Relaxed structures from a DFT study of the reaction B2H6(g) → BH3* + BH3(g) (dissociative adsorption) at the two atoms of one dimer (bare Si and bare Si) on otherwise H-covered Si(001)-2×1, with one Ga atom just under the site

They can include metastable forms and reference structures, such as a clean host or a free molecule. Learned potentials proposed many of the starting structures, and made any amorphous part.

A slab (BGaH49Si111, net moment 1 μB), relaxed in r2SCAN+rVV10 with the first 64 atoms held:
162
Lattice="15.3748 0 0 0 15.3748 0 0 0 25" pbc="T T F"
H 1.922 0.789 6
H 5.766 0.789 6
H 9.609 0.789 6
H 13.453 0.789 6
H 1.922 3.055 6
H 5.766 3.055 6
H 9.609 3.055 6
H 13.453 3.055 6
H 1.922 4.633 6
H 5.766 4.633 6
H 9.609 4.633 6
H 13.453 4.633 6
H 1.922 6.899 6
H 5.766 6.899 6
H 9.609 6.899 6
H 13.453 6.899 6
H 1.922 8.476 6
H 5.766 8.476 6
H 9.609 8.476 6
H 13.453 8.476 6
H 1.922 10.742 6
H 5.766 10.742 6
H 9.609 10.742 6
H 13.453 10.742 6
H 1.922 12.32 6
H 5.766 12.32 6
H 9.609 12.32 6
H 13.453 12.32 6
H 1.922 14.586 6
H 5.766 14.586 6
H 9.609 14.586 6
H 13.453 14.586 6
Si 1.922 1.922 6.968
Si 5.766 1.922 6.968
Si 9.609 1.922 6.968
Si 13.453 1.922 6.968
Si 1.922 5.766 6.968
Si 5.766 5.766 6.968
Si 9.609 5.766 6.968
Si 13.453 5.766 6.968
Si 1.922 9.609 6.968
Si 5.766 9.609 6.968
Si 9.609 9.609 6.968
Si 13.453 9.609 6.968
Si 1.922 13.453 6.968
Si 5.766 13.453 6.968
Si 9.609 13.453 6.968
Si 13.453 13.453 6.968
Si 0 1.922 8.327
Si 3.844 1.922 8.327
Si 7.687 1.922 8.327
Si 11.531 1.922 8.327
Si 0 5.766 8.327
Si 3.844 5.766 8.327
Si 7.687 5.766 8.327
Si 11.531 5.766 8.327
Si 0 9.609 8.327
Si 3.844 9.609 8.327
Si 7.687 9.609 8.327
Si 11.531 9.609 8.327
Si 0 13.453 8.327
Si 3.844 13.453 8.327
Si 7.687 13.453 8.327
Si 11.531 13.453 8.327
Si 3.884 0.001 9.686
Si 7.656 0.001 9.686
Si 11.566 0 9.684
Si 15.349 -0.001 9.682
Si 3.872 3.839 9.68
Si 7.647 3.847 9.693
Si 11.554 3.847 9.693
Si 15.339 3.842 9.681
Si 3.876 7.69 9.682
Si 7.655 7.685 9.692
Si 11.558 7.688 9.687
Si 15.341 7.688 9.682
Si 3.877 11.531 9.681
Si 7.65 11.531 9.68
Si 11.572 11.531 9.677
Si 15.35 11.532 9.68
Si 9.614 11.551 10.938
Si 1.928 0 10.958
Si 9.613 0.007 10.958
Si 1.917 3.84 10.954
Si 9.6 3.849 10.979
Si 1.92 7.686 10.955
Si 9.611 7.672 10.977
Si 1.926 11.531 10.959
Si 5.772 0.007 11.135
Si 5.749 3.845 11.125
Si 13.452 3.838 11.123
Si 5.759 7.675 11.127
Si 13.451 7.681 11.121
Si 5.763 11.533 11.123
Si 13.462 11.536 11.116
Si 13.46 15.371 11.118
Si 1.93 1.921 12.274
Si 9.614 1.921 12.285
Si 1.897 5.763 12.266
Si 9.586 5.774 12.328
Si 1.926 9.608 12.272
Si 9.613 9.623 12.25
Si 1.928 13.453 12.274
Si 9.615 13.457 12.269
Si 5.782 1.929 12.542
Si 13.464 1.912 12.52
Si 5.729 5.758 12.52
Si 13.462 5.759 12.525
Si 5.758 9.607 12.518
Si 13.474 9.611 12.506
Si 5.767 13.452 12.528
Si 13.464 13.452 12.521
Si 3.706 5.76 13.742
Si 11.445 9.646 13.736
Si 0.115 1.918 13.764
Si 3.742 1.924 13.77
Si 7.817 1.902 13.795
Si 11.442 1.904 13.762
Si 11.444 5.693 13.761
Si 0.103 5.761 13.77
Si 0.115 9.61 13.767
Si 3.735 9.606 13.772
Si 7.797 9.678 13.753
Si 7.802 13.447 13.762
Si 0.116 13.453 13.766
Si 3.738 13.453 13.77
Si 11.433 13.451 13.757
Ga 7.683 5.632 13.896
Si 8.391 7.685 14.796
Si 10.842 7.682 14.826
Si 0.722 -0.001 14.987
Si 3.13 0.002 14.988
Si 0.713 3.839 14.987
Si 3.12 3.847 14.982
Si 10.849 3.792 15.024
Si 0.713 7.685 14.985
Si 3.121 7.677 14.978
Si 0.72 11.532 14.987
Si 3.128 11.53 14.988
Si 10.828 11.54 14.991
Si 8.426 11.556 15.001
Si 8.416 15.349 14.985
Si 10.824 15.362 14.985
Si 8.453 3.742 15.11
H 0.172 3.836 16.379
H 11.468 3.807 16.382
H 3.658 3.861 16.375
H 0.177 7.691 16.378
H 3.658 7.669 16.372
H 8.397 7.922 16.433
H 0.182 11.53 16.38
H 3.661 11.53 16.383
H 7.883 11.532 16.391
H 11.378 11.521 16.378
H 7.884 15.341 16.38
H 0.184 15.372 16.38
H 3.663 15.373 16.383
H 11.367 15.356 16.375
H 8.003 3.593 16.526
B 9.715 7.827 16.558
H 9.981 8.898 17.028
H 9.824 6.815 17.188

A slab (B2GaH52Si111, net moment 1 μB), relaxed in r2SCAN+rVV10 with the first 64 atoms held:
166
Lattice="15.3748 0 0 0 15.3748 0 0 0 27.5" pbc="T T F"
H 1.922 0.789 6
H 5.766 0.789 6
H 9.609 0.789 6
H 13.453 0.789 6
H 1.922 3.055 6
H 5.766 3.055 6
H 9.609 3.055 6
H 13.453 3.055 6
H 1.922 4.633 6
H 5.766 4.633 6
H 9.609 4.633 6
H 13.453 4.633 6
H 1.922 6.899 6
H 5.766 6.899 6
H 9.609 6.899 6
H 13.453 6.899 6
H 1.922 8.476 6
H 5.766 8.476 6
H 9.609 8.476 6
H 13.453 8.476 6
H 1.922 10.742 6
H 5.766 10.742 6
H 9.609 10.742 6
H 13.453 10.742 6
H 1.922 12.32 6
H 5.766 12.32 6
H 9.609 12.32 6
H 13.453 12.32 6
H 1.922 14.586 6
H 5.766 14.586 6
H 9.609 14.586 6
H 13.453 14.586 6
Si 1.922 1.922 6.968
Si 5.766 1.922 6.968
Si 9.609 1.922 6.968
Si 13.453 1.922 6.968
Si 1.922 5.766 6.968
Si 5.766 5.766 6.968
Si 9.609 5.766 6.968
Si 13.453 5.766 6.968
Si 1.922 9.609 6.968
Si 5.766 9.609 6.968
Si 9.609 9.609 6.968
Si 13.453 9.609 6.968
Si 1.922 13.453 6.968
Si 5.766 13.453 6.968
Si 9.609 13.453 6.968
Si 13.453 13.453 6.968
Si 0 1.922 8.327
Si 3.844 1.922 8.327
Si 7.687 1.922 8.327
Si 11.531 1.922 8.327
Si 0 5.766 8.327
Si 3.844 5.766 8.327
Si 7.687 5.766 8.327
Si 11.531 5.766 8.327
Si 0 9.609 8.327
Si 3.844 9.609 8.327
Si 7.687 9.609 8.327
Si 11.531 9.609 8.327
Si 0 13.453 8.327
Si 3.844 13.453 8.327
Si 7.687 13.453 8.327
Si 11.531 13.453 8.327
Si 3.883 0.001 9.687
Si 7.656 0.001 9.686
Si 11.565 0 9.683
Si 15.348 -0.001 9.682
Si 3.87 3.838 9.68
Si 7.648 3.848 9.695
Si 11.548 3.846 9.694
Si 15.337 3.841 9.681
Si 3.875 7.689 9.681
Si 7.657 7.685 9.693
Si 11.565 7.688 9.682
Si 15.342 7.688 9.681
Si 3.878 11.531 9.681
Si 7.653 11.53 9.682
Si 11.57 11.532 9.678
Si 15.35 11.532 9.68
Si 9.615 11.545 10.947
Si 1.927 0 10.958
Si 9.612 0.012 10.96
Si 1.915 3.84 10.954
Si 9.597 3.868 10.99
Si 1.919 7.686 10.954
Si 9.621 7.677 10.967
Si 1.927 11.531 10.959
Si 5.772 0.005 11.135
Si 5.747 3.844 11.126
Si 13.448 3.837 11.12
Si 5.757 7.67 11.125
Si 13.454 7.681 11.121
Si 5.764 11.531 11.124
Si 13.462 11.537 11.113
Si 13.459 15.372 11.117
Si 1.927 1.922 12.275
Si 9.612 1.929 12.285
Si 1.889 5.763 12.266
Si 9.599 5.797 12.339
Si 1.928 9.607 12.272
Si 9.632 9.615 12.255
Si 1.928 13.453 12.274
Si 9.614 13.459 12.27
Si 5.779 1.928 12.543
Si 13.461 1.913 12.519
Si 5.708 5.757 12.525
Si 13.459 5.756 12.521
Si 5.753 9.6 12.514
Si 13.477 9.615 12.504
Si 5.768 13.449 12.528
Si 13.463 13.452 12.52
Si 3.691 5.76 13.746
Si 7.797 9.647 13.733
Si 11.462 9.628 13.745
Si 0.111 1.917 13.763
Si 3.739 1.924 13.772
Si 7.815 1.893 13.796
Si 11.439 1.907 13.762
Si 11.456 5.725 13.775
Si 0.095 5.759 13.767
Si 0.115 9.612 13.761
Si 3.734 9.603 13.776
Si 7.802 13.437 13.764
Si 0.115 13.453 13.766
Si 3.738 13.452 13.77
Si 11.432 13.454 13.757
Ga 7.678 5.621 13.856
Si 8.525 7.668 14.727
Si 10.885 7.69 14.917
Si 0.72 -0.001 14.987
Si 3.128 0.001 14.988
Si 0.706 3.838 14.987
Si 3.113 3.845 14.984
Si 10.861 3.806 15.016
Si 0.697 7.686 14.979
Si 3.101 7.676 14.979
Si 0.719 11.531 14.986
Si 3.127 11.53 14.988
Si 8.432 11.528 14.981
Si 10.838 11.534 14.979
Si 8.417 15.341 14.99
Si 10.824 15.365 14.986
Si 8.463 3.746 15.089
H 0.165 3.836 16.379
H 11.463 3.805 16.382
H 3.653 3.862 16.377
H 6.158 7.541 16.382
H 0.16 7.693 16.373
H 3.621 7.666 16.379
H 0.182 11.528 16.379
H 3.66 11.531 16.384
H 7.887 11.494 16.372
H 11.371 11.528 16.374
H 7.885 15.339 16.385
H 0.183 15.371 16.38
H 3.661 15.372 16.383
H 11.367 15.359 16.377
H 7.998 3.635 16.511
H 8.194 8.059 16.464
H 7.555 6.053 16.847
B 7.246 7.317 16.794
H 7.264 7.545 18.115
B 7.613 6.282 18.155
H 8.745 6.189 18.5
H 6.72 5.677 18.65

A slab (B2GaH52Si111, net moment 1 μB), relaxed in r2SCAN+rVV10 with the first 64 atoms held:
166
Lattice="15.3748 0 0 0 15.3748 0 0 0 27.5" pbc="T T F"
H 1.922 0.789 6
H 5.766 0.789 6
H 9.609 0.789 6
H 13.453 0.789 6
H 1.922 3.055 6
H 5.766 3.055 6
H 9.609 3.055 6
H 13.453 3.055 6
H 1.922 4.633 6
H 5.766 4.633 6
H 9.609 4.633 6
H 13.453 4.633 6
H 1.922 6.899 6
H 5.766 6.899 6
H 9.609 6.899 6
H 13.453 6.899 6
H 1.922 8.476 6
H 5.766 8.476 6
H 9.609 8.476 6
H 13.453 8.476 6
H 1.922 10.742 6
H 5.766 10.742 6
H 9.609 10.742 6
H 13.453 10.742 6
H 1.922 12.32 6
H 5.766 12.32 6
H 9.609 12.32 6
H 13.453 12.32 6
H 1.922 14.586 6
H 5.766 14.586 6
H 9.609 14.586 6
H 13.453 14.586 6
Si 1.922 1.922 6.968
Si 5.766 1.922 6.968
Si 9.609 1.922 6.968
Si 13.453 1.922 6.968
Si 1.922 5.766 6.968
Si 5.766 5.766 6.968
Si 9.609 5.766 6.968
Si 13.453 5.766 6.968
Si 1.922 9.609 6.968
Si 5.766 9.609 6.968
Si 9.609 9.609 6.968
Si 13.453 9.609 6.968
Si 1.922 13.453 6.968
Si 5.766 13.453 6.968
Si 9.609 13.453 6.968
Si 13.453 13.453 6.968
Si 0 1.922 8.327
Si 3.844 1.922 8.327
Si 7.687 1.922 8.327
Si 11.531 1.922 8.327
Si 0 5.766 8.327
Si 3.844 5.766 8.327
Si 7.687 5.766 8.327
Si 11.531 5.766 8.327
Si 0 9.609 8.327
Si 3.844 9.609 8.327
Si 7.687 9.609 8.327
Si 11.531 9.609 8.327
Si 0 13.453 8.327
Si 3.844 13.453 8.327
Si 7.687 13.453 8.327
Si 11.531 13.453 8.327
Si 3.883 0 9.686
Si 7.656 0.001 9.685
Si 11.566 -0.001 9.683
Si 15.349 -0.001 9.682
Si 3.867 3.837 9.679
Si 7.646 3.849 9.696
Si 15.335 3.841 9.68
Si 11.539 3.851 9.702
Si 3.877 7.688 9.681
Si 7.659 7.684 9.694
Si 11.566 7.686 9.682
Si 15.342 7.688 9.681
Si 3.878 11.531 9.679
Si 7.654 11.531 9.679
Si 11.576 11.532 9.675
Si 15.352 11.532 9.679
Si 9.62 11.554 10.938
Si 1.928 -0.001 10.958
Si 9.613 0.015 10.957
Si 1.912 3.838 10.953
Si 9.585 3.883 11.006
Si 1.92 7.685 10.954
Si 9.623 7.681 10.969
Si 1.928 11.53 10.958
Si 5.772 0.002 11.134
Si 5.744 3.838 11.123
Si 13.447 3.836 11.121
Si 5.759 7.666 11.126
Si 13.455 7.68 11.123
Si 5.764 11.53 11.119
Si 13.465 11.536 11.114
Si 13.46 15.37 11.117
Si 9.64 9.626 12.243
Si 1.927 1.92 12.274
Si 9.611 1.931 12.284
Si 1.888 5.761 12.264
Si 1.932 9.606 12.271
Si 1.929 13.451 12.273
Si 9.617 13.462 12.267
Si 9.581 5.821 12.371
Si 5.78 1.923 12.542
Si 13.462 1.91 12.518
Si 5.708 5.747 12.522
Si 13.463 5.755 12.525
Si 5.758 9.601 12.507
Si 13.484 9.614 12.506
Si 5.769 13.446 12.526
Si 13.465 13.45 12.521
Si 3.691 5.755 13.74
Si 7.804 9.64 13.717
Si 11.464 9.634 13.74
Si 0.112 1.915 13.763
Si 3.74 1.921 13.771
Si 7.817 1.877 13.794
Si 11.44 1.903 13.759
Si 11.46 5.717 13.78
Si 0.099 5.76 13.772
Si 0.123 9.608 13.765
Si 3.74 9.603 13.771
Si 7.804 13.424 13.76
Si 0.117 13.45 13.766
Si 3.74 13.451 13.769
Si 11.434 13.451 13.756
Ga 7.633 5.598 13.918
Si 8.516 7.633 14.665
Si 10.863 7.692 14.884
Si 3.13 -0.001 14.987
Si 0.708 3.835 14.988
Si 3.114 3.843 14.983
Si 10.857 3.797 15.016
Si 0.714 7.684 14.985
Si 3.123 7.674 14.977
Si 0.724 11.53 14.986
Si 3.132 11.528 14.986
Si 8.434 11.515 14.977
Si 10.837 11.532 14.982
Si 8.416 15.326 14.986
Si 0.722 15.372 14.986
Si 10.824 15.361 14.985
Si 8.461 3.717 15.102
H 0.166 3.832 16.379
H 11.461 3.796 16.383
H 3.654 3.861 16.376
H 0.177 7.693 16.379
H 3.666 7.664 16.369
H 0.188 11.527 16.38
H 3.666 11.528 16.381
H 7.88 11.485 16.365
H 11.37 11.525 16.376
H 7.885 15.328 16.382
H 0.184 15.369 16.38
H 3.662 15.37 16.382
H 11.368 15.357 16.376
H 8.01 3.579 16.52
H 7.921 8.156 16.559
B 8.654 8.226 17.531
H 9.292 7.098 17.677
H 9.381 9.155 17.651
H 7.71 6.081 18.485
H 7.87 8.119 18.582
B 8.477 6.957 18.714
H 9.14 7 19.698

A slab (B2GaH52Si111, net moment 1 μB), relaxed in r2SCAN+rVV10 with the first 64 atoms held:
166
Lattice="15.3748 0 0 0 15.3748 0 0 0 27.5" pbc="T T F"
H 1.922 0.789 6
H 5.766 0.789 6
H 9.609 0.789 6
H 13.453 0.789 6
H 1.922 3.055 6
H 5.766 3.055 6
H 9.609 3.055 6
H 13.453 3.055 6
H 1.922 4.633 6
H 5.766 4.633 6
H 9.609 4.633 6
H 13.453 4.633 6
H 1.922 6.899 6
H 5.766 6.899 6
H 9.609 6.899 6
H 13.453 6.899 6
H 1.922 8.476 6
H 5.766 8.476 6
H 9.609 8.476 6
H 13.453 8.476 6
H 1.922 10.742 6
H 5.766 10.742 6
H 9.609 10.742 6
H 13.453 10.742 6
H 1.922 12.32 6
H 5.766 12.32 6
H 9.609 12.32 6
H 13.453 12.32 6
H 1.922 14.586 6
H 5.766 14.586 6
H 9.609 14.586 6
H 13.453 14.586 6
Si 1.922 1.922 6.968
Si 5.766 1.922 6.968
Si 9.609 1.922 6.968
Si 13.453 1.922 6.968
Si 1.922 5.766 6.968
Si 5.766 5.766 6.968
Si 9.609 5.766 6.968
Si 13.453 5.766 6.968
Si 1.922 9.609 6.968
Si 5.766 9.609 6.968
Si 9.609 9.609 6.968
Si 13.453 9.609 6.968
Si 1.922 13.453 6.968
Si 5.766 13.453 6.968
Si 9.609 13.453 6.968
Si 13.453 13.453 6.968
Si 0 1.922 8.327
Si 3.844 1.922 8.327
Si 7.687 1.922 8.327
Si 11.531 1.922 8.327
Si 0 5.766 8.327
Si 3.844 5.766 8.327
Si 7.687 5.766 8.327
Si 11.531 5.766 8.327
Si 0 9.609 8.327
Si 3.844 9.609 8.327
Si 7.687 9.609 8.327
Si 11.531 9.609 8.327
Si 0 13.453 8.327
Si 3.844 13.453 8.327
Si 7.687 13.453 8.327
Si 11.531 13.453 8.327
Si 3.883 0 9.686
Si 7.656 0.001 9.684
Si 11.568 0 9.681
Si 15.35 -0.001 9.681
Si 3.867 3.837 9.678
Si 7.646 3.848 9.696
Si 11.54 3.85 9.7
Si 15.334 3.841 9.68
Si 3.877 7.689 9.681
Si 7.659 7.685 9.695
Si 11.565 7.688 9.683
Si 15.342 7.688 9.681
Si 3.878 11.531 9.68
Si 7.654 11.53 9.681
Si 11.573 11.531 9.677
Si 15.351 11.532 9.68
Si 9.617 11.55 10.942
Si 1.928 -0.001 10.958
Si 9.614 0.018 10.953
Si 1.912 3.838 10.953
Si 9.587 3.882 11.003
Si 1.92 7.685 10.954
Si 9.622 7.682 10.971
Si 1.928 11.529 10.959
Si 5.771 0.004 11.133
Si 5.743 3.838 11.121
Si 13.446 3.837 11.121
Si 5.759 7.667 11.127
Si 13.455 7.68 11.123
Si 5.764 11.528 11.121
Si 13.464 11.535 11.114
Si 13.461 15.371 11.116
Si 1.927 1.92 12.274
Si 9.612 1.931 12.283
Si 1.887 5.761 12.264
Si 1.932 9.605 12.273
Si 9.636 9.622 12.255
Si 1.93 13.451 12.274
Si 9.621 13.465 12.26
Si 9.588 5.819 12.366
Si 5.78 1.924 12.542
Si 13.462 1.911 12.518
Si 5.706 5.747 12.518
Si 13.461 5.755 12.525
Si 5.757 9.6 12.514
Si 13.482 9.613 12.506
Si 5.767 13.447 12.522
Si 13.467 13.452 12.518
Si 3.691 5.755 13.74
Si 7.797 9.634 13.738
Si 11.465 9.628 13.745
Si 7.806 13.435 13.747
Si 0.112 1.915 13.763
Si 3.74 1.921 13.77
Si 7.817 1.881 13.794
Si 11.44 1.906 13.759
Si 11.461 5.723 13.783
Si 0.098 5.759 13.77
Si 0.121 9.609 13.765
Si 3.739 9.601 13.775
Si 0.118 13.45 13.766
Si 3.741 13.45 13.77
Si 11.436 13.457 13.752
Ga 7.636 5.597 13.899
Si 8.523 7.619 14.663
Si 10.865 7.691 14.904
Si 3.13 -0.001 14.988
Si 0.708 3.836 14.987
Si 3.113 3.843 14.982
Si 10.859 3.8 15.016
Si 0.709 7.683 14.983
Si 3.116 7.672 14.978
Si 0.724 11.529 14.987
Si 3.132 11.527 14.988
Si 8.442 11.532 14.962
Si 10.844 11.536 14.975
Si 8.418 15.329 14.984
Si 0.722 15.372 14.986
Si 10.825 15.364 14.983
Si 8.463 3.724 15.096
H 0.167 3.833 16.379
H 11.463 3.795 16.382
H 3.654 3.861 16.375
H 0.173 7.691 16.377
H 3.649 7.658 16.373
H 0.186 11.527 16.38
H 3.666 11.528 16.384
H 7.892 11.548 16.353
H 11.368 11.534 16.374
H 7.884 15.322 16.379
H 0.185 15.369 16.38
H 3.663 15.371 16.383
H 11.368 15.356 16.374
H 8.005 3.597 16.513
H 8.022 7.84 16.67
H 6.203 8.81 16.942
B 7.296 8.56 17.329
H 7.944 9.653 17.616
H 7.259 8.048 18.532
B 7.947 9.138 18.835
H 9.056 8.833 19.127
H 7.266 9.825 19.523

A slab (BGaH49Si111, net moment 1 μB), relaxed in r2SCAN+rVV10 with the first 64 atoms held:
162
Lattice="15.3748 0 0 0 15.3748 0 0 0 27.5" pbc="T T F"
H 1.922 0.789 6
H 5.766 0.789 6
H 9.609 0.789 6
H 13.453 0.789 6
H 1.922 3.055 6
H 5.766 3.055 6
H 9.609 3.055 6
H 13.453 3.055 6
H 1.922 4.633 6
H 5.766 4.633 6
H 9.609 4.633 6
H 13.453 4.633 6
H 1.922 6.899 6
H 5.766 6.899 6
H 9.609 6.899 6
H 13.453 6.899 6
H 1.922 8.476 6
H 5.766 8.476 6
H 9.609 8.476 6
H 13.453 8.476 6
H 1.922 10.742 6
H 5.766 10.742 6
H 9.609 10.742 6
H 13.453 10.742 6
H 1.922 12.32 6
H 5.766 12.32 6
H 9.609 12.32 6
H 13.453 12.32 6
H 1.922 14.586 6
H 5.766 14.586 6
H 9.609 14.586 6
H 13.453 14.586 6
Si 1.922 1.922 6.968
Si 5.766 1.922 6.968
Si 9.609 1.922 6.968
Si 13.453 1.922 6.968
Si 1.922 5.766 6.968
Si 5.766 5.766 6.968
Si 9.609 5.766 6.968
Si 13.453 5.766 6.968
Si 1.922 9.609 6.968
Si 5.766 9.609 6.968
Si 9.609 9.609 6.968
Si 13.453 9.609 6.968
Si 1.922 13.453 6.968
Si 5.766 13.453 6.968
Si 9.609 13.453 6.968
Si 13.453 13.453 6.968
Si 0 1.922 8.327
Si 3.844 1.922 8.327
Si 7.687 1.922 8.327
Si 11.531 1.922 8.327
Si 0 5.766 8.327
Si 3.844 5.766 8.327
Si 7.687 5.766 8.327
Si 11.531 5.766 8.327
Si 0 9.609 8.327
Si 3.844 9.609 8.327
Si 7.687 9.609 8.327
Si 11.531 9.609 8.327
Si 0 13.453 8.327
Si 3.844 13.453 8.327
Si 7.687 13.453 8.327
Si 11.531 13.453 8.327
Si 3.883 0 9.685
Si 7.657 0.001 9.686
Si 11.567 0 9.684
Si 15.349 -0.001 9.683
Si 3.87 3.838 9.678
Si 7.643 3.847 9.692
Si 11.549 3.85 9.698
Si 15.339 3.841 9.68
Si 3.878 7.69 9.682
Si 7.653 7.685 9.693
Si 11.559 7.686 9.688
Si 15.342 7.688 9.683
Si 3.883 11.53 9.683
Si 7.651 11.533 9.677
Si 11.577 11.533 9.674
Si 15.354 11.532 9.68
Si 9.617 11.56 10.927
Si 1.928 -0.001 10.958
Si 9.614 0.011 10.959
Si 1.916 3.838 10.953
Si 9.585 3.86 10.989
Si 1.922 7.686 10.955
Si 9.608 7.688 10.979
Si 1.931 11.529 10.959
Si 5.771 0.002 11.133
Si 5.745 3.838 11.123
Si 13.453 3.834 11.121
Si 5.759 7.672 11.13
Si 13.452 7.679 11.124
Si 5.77 11.524 11.128
Si 13.467 11.537 11.113
Si 13.46 15.371 11.12
Si 9.617 9.646 12.241
Si 1.929 1.919 12.274
Si 9.611 1.925 12.286
Si 1.901 5.761 12.264
Si 9.603 5.796 12.339
Si 1.936 9.606 12.273
Si 1.93 13.451 12.274
Si 9.616 13.459 12.268
Si 5.781 1.922 12.539
Si 13.464 1.912 12.523
Si 5.734 5.749 12.517
Si 13.475 5.752 12.523
Si 5.779 9.598 12.528
Si 13.486 9.614 12.505
Si 5.77 13.447 12.525
Si 13.465 13.45 12.524
Si 3.71 5.756 13.739
Si 11.45 9.684 13.721
Si 0.116 1.916 13.765
Si 3.742 1.92 13.769
Si 7.814 1.887 13.793
Si 11.439 1.907 13.763
Si 11.464 5.674 13.766
Si 0.111 5.758 13.772
Si 0.125 9.608 13.768
Si 3.747 9.602 13.772
Si 7.825 9.63 13.76
Si 3.742 13.45 13.769
Si 7.803 13.434 13.76
Si 0.119 13.45 13.767
Si 11.433 13.452 13.758
Ga 7.665 5.648 13.915
Si 10.782 7.688 14.711
Si 8.387 7.669 14.893
Si 0.718 3.835 14.989
Si 3.125 3.844 14.982
Si 10.833 3.787 15.034
Si 0.722 7.683 14.985
Si 3.13 7.673 14.978
Si 0.727 11.53 14.988
Si 3.135 11.526 14.988
Si 8.416 11.534 14.994
Si 10.817 11.55 15.003
Si 8.413 15.336 14.985
Si 0.724 15.371 14.988
Si 3.132 15.373 14.988
Si 10.82 15.364 14.985
Si 8.436 3.735 15.099
H 10.983 7.77 16.337
H 0.177 3.835 16.38
H 11.452 3.804 16.392
H 3.665 3.858 16.373
H 0.183 7.689 16.378
H 3.665 7.662 16.371
H 0.188 11.527 16.381
H 3.668 11.529 16.383
H 7.875 11.524 16.385
H 11.377 11.526 16.385
H 7.882 15.333 16.38
H 0.186 15.369 16.38
H 3.665 15.371 16.382
H 11.366 15.358 16.375
H 7.99 3.588 16.517
B 9.653 7.758 16.564
H 9.517 8.836 17.07
H 9.556 6.744 17.191

A slab (BGaH49Si111, net moment 1 μB), relaxed in r2SCAN+rVV10 with the first 64 atoms held:
162
Lattice="15.3748 0 0 0 15.3748 0 0 0 27.5" pbc="T T F"
H 1.922 0.789 6
H 5.766 0.789 6
H 9.609 0.789 6
H 13.453 0.789 6
H 1.922 3.055 6
H 5.766 3.055 6
H 9.609 3.055 6
H 13.453 3.055 6
H 1.922 4.633 6
H 5.766 4.633 6
H 9.609 4.633 6
H 13.453 4.633 6
H 1.922 6.899 6
H 5.766 6.899 6
H 9.609 6.899 6
H 13.453 6.899 6
H 1.922 8.476 6
H 5.766 8.476 6
H 9.609 8.476 6
H 13.453 8.476 6
H 1.922 10.742 6
H 5.766 10.742 6
H 9.609 10.742 6
H 13.453 10.742 6
H 1.922 12.32 6
H 5.766 12.32 6
H 9.609 12.32 6
H 13.453 12.32 6
H 1.922 14.586 6
H 5.766 14.586 6
H 9.609 14.586 6
H 13.453 14.586 6
Si 1.922 1.922 6.968
Si 5.766 1.922 6.968
Si 9.609 1.922 6.968
Si 13.453 1.922 6.968
Si 1.922 5.766 6.968
Si 5.766 5.766 6.968
Si 9.609 5.766 6.968
Si 13.453 5.766 6.968
Si 1.922 9.609 6.968
Si 5.766 9.609 6.968
Si 9.609 9.609 6.968
Si 13.453 9.609 6.968
Si 1.922 13.453 6.968
Si 5.766 13.453 6.968
Si 9.609 13.453 6.968
Si 13.453 13.453 6.968
Si 0 1.922 8.327
Si 3.844 1.922 8.327
Si 7.687 1.922 8.327
Si 11.531 1.922 8.327
Si 0 5.766 8.327
Si 3.844 5.766 8.327
Si 7.687 5.766 8.327
Si 11.531 5.766 8.327
Si 0 9.609 8.327
Si 3.844 9.609 8.327
Si 7.687 9.609 8.327
Si 11.531 9.609 8.327
Si 0 13.453 8.327
Si 3.844 13.453 8.327
Si 7.687 13.453 8.327
Si 11.531 13.453 8.327
Si 3.884 -0.001 9.69
Si 7.657 0.002 9.688
Si 11.568 0 9.686
Si 3.856 3.836 9.676
Si 15.33 3.839 9.678
Si 7.638 3.851 9.695
Si 11.533 3.86 9.717
Si 3.874 7.687 9.676
Si 7.662 7.683 9.689
Si 11.593 7.686 9.673
Si 15.349 7.687 9.679
Si 3.877 11.53 9.682
Si 7.653 11.532 9.678
Si 11.579 11.532 9.677
Si 15.349 11.53 9.682
Si 15.348 15.372 9.682
Si 9.641 7.718 10.937
Si 9.616 11.565 10.931
Si 9.613 0.02 10.962
Si 1.906 3.834 10.956
Si 9.553 3.902 11.032
Si 1.923 7.684 10.957
Si 1.927 11.525 10.96
Si 1.927 15.369 10.959
Si 5.735 3.819 11.114
Si 13.448 3.833 11.126
Si 5.759 7.668 11.111
Si 13.471 7.68 11.129
Si 5.767 11.524 11.12
Si 13.465 11.525 11.123
Si 5.776 15.367 11.14
Si 13.462 15.363 11.121
Si 9.668 9.643 12.236
Si 1.927 1.914 12.275
Si 9.616 1.938 12.294
Si 1.896 5.758 12.264
Si 1.932 9.603 12.276
Si 1.929 13.446 12.275
Si 9.619 13.462 12.272
Si 9.691 5.888 12.365
Si 13.464 1.904 12.521
Si 5.696 5.746 12.493
Si 13.482 5.748 12.523
Si 5.762 9.588 12.504
Si 13.475 9.604 12.523
Si 5.774 13.434 12.536
Si 13.463 13.442 12.525
Si 5.78 1.916 12.551
Si 3.696 5.749 13.747
Si 7.816 9.564 13.698
Si 0.115 1.911 13.768
Si 3.737 1.913 13.774
Si 7.821 1.864 13.8
Si 11.445 1.905 13.768
Si 0.112 5.759 13.777
Si 11.508 5.788 13.824
Si 0.122 9.599 13.772
Si 3.745 9.596 13.771
Si 11.455 9.564 13.764
Si 0.118 13.441 13.769
Si 3.74 13.442 13.77
Si 7.812 13.377 13.769
Si 11.433 13.426 13.763
Ga 7.616 5.54 13.877
Si 8.805 7.55 14.431
Si 0.713 3.832 14.992
Si 3.12 3.834 14.988
Si 10.905 3.824 15.013
Si 0.719 7.68 15
Si 3.126 7.671 14.981
Si 8.461 11.443 14.986
Si 0.725 11.52 14.992
Si 3.133 11.519 14.989
Si 10.865 11.486 14.988
Si 8.424 15.298 14.998
Si 10.831 15.348 14.985
Si 0.721 15.364 14.989
Si 3.13 15.364 14.99
Si 8.512 3.712 15.118
Si 11.048 7.678 15.165
H 0.175 3.83 16.383
H 11.486 3.802 16.386
H 3.668 3.853 16.375
H 0.192 7.682 16.393
H 3.681 7.656 16.366
H 7.893 11.434 16.365
H 0.19 11.523 16.384
H 3.674 11.522 16.38
H 11.392 11.522 16.38
H 7.891 15.312 16.392
H 0.185 15.364 16.381
H 3.666 15.365 16.383
H 11.371 15.355 16.376
H 8.015 3.614 16.52
H 12.806 8.081 16.931
B 11.615 7.883 17.093
H 11.01 8.851 17.496
H 11.345 6.835 17.629
